Relaxed surfaces of Ti2InN (P63/mmc)

Miller indices refer to the conventional cell with roughly a = 3.1 Å, c = 14.0 Å. A slab's termination, or an adsorbate's site, needn't be the most stable one. Unless it was free, the lattice is the bulk crystal's, which may come from another functional.

A (0001) slab with OH added as an adsorbate (HIn8N8OTi16), relaxed in r2SCAN with the first 16 atoms held:
34
Lattice="6.1351 0 0 -3.0676 5.3132 0 0 0 26.3457" pbc="T T F"
In 0 1.771 6.045
In 3.068 1.771 6.045
In -1.534 4.428 6.045
In 1.534 4.428 6.045
Ti 1.534 0.886 8.482
Ti 4.601 0.886 8.482
Ti 0 3.542 8.482
Ti 3.068 3.542 8.482
N 0 0 9.609
N 3.068 0 9.609
N -1.534 2.657 9.609
N 1.534 2.657 9.609
Ti 0 1.771 10.728
Ti 3.068 1.771 10.728
Ti -1.534 4.428 10.728
Ti 1.534 4.428 10.728
In 1.532 0.885 13.119
In 4.603 0.885 13.119
In 0 3.543 13.116
In 3.067 3.544 13.119
Ti 0 1.764 15.517
Ti 3.067 1.772 15.506
Ti -1.541 4.433 15.517
Ti 1.541 4.433 15.517
N 0 0.001 16.595
N 3.067 0.006 16.633
N 1.538 2.655 16.632
N 4.597 2.655 16.632
Ti 1.528 0.883 17.734
Ti 4.607 0.884 17.734
Ti 0 3.543 17.681
Ti 3.067 3.55 17.734
O 3.068 1.772 18.938
H 3.069 1.772 19.899

A (0001) slab with OH added as an adsorbate (HIn8N8OTi16), relaxed in r2SCAN with the first 16 atoms held:
34
Lattice="6.1351 0 0 -3.0676 5.3132 0 0 0 26.3457" pbc="T T F"
In 0 1.771 6.045
In 3.068 1.771 6.045
In -1.534 4.428 6.045
In 1.534 4.428 6.045
Ti 1.534 0.886 8.482
Ti 4.601 0.886 8.482
Ti 0 3.542 8.482
Ti 3.068 3.542 8.482
N 0 0 9.609
N 3.068 0 9.609
N -1.534 2.657 9.609
N 1.534 2.657 9.609
Ti 0 1.771 10.728
Ti 3.068 1.771 10.728
Ti -1.534 4.428 10.728
Ti 1.534 4.428 10.728
In 1.538 0.886 13.119
In 4.598 0.886 13.119
In 0 3.541 13.102
In 3.068 3.536 13.119
Ti 0.001 1.783 15.505
Ti -1.52 4.417 15.505
Ti 1.522 4.417 15.505
Ti 3.068 1.768 15.553
N 3.069 5.31 16.509
N -1.531 2.655 16.63
N 1.533 2.655 16.631
N 0.001 5.308 16.631
Ti 1.493 0.859 17.736
Ti 4.644 0.859 17.736
Ti 0.001 3.538 17.683
Ti 3.069 3.587 17.736
O 3.068 5.309 18.999
H 3.068 5.308 19.961
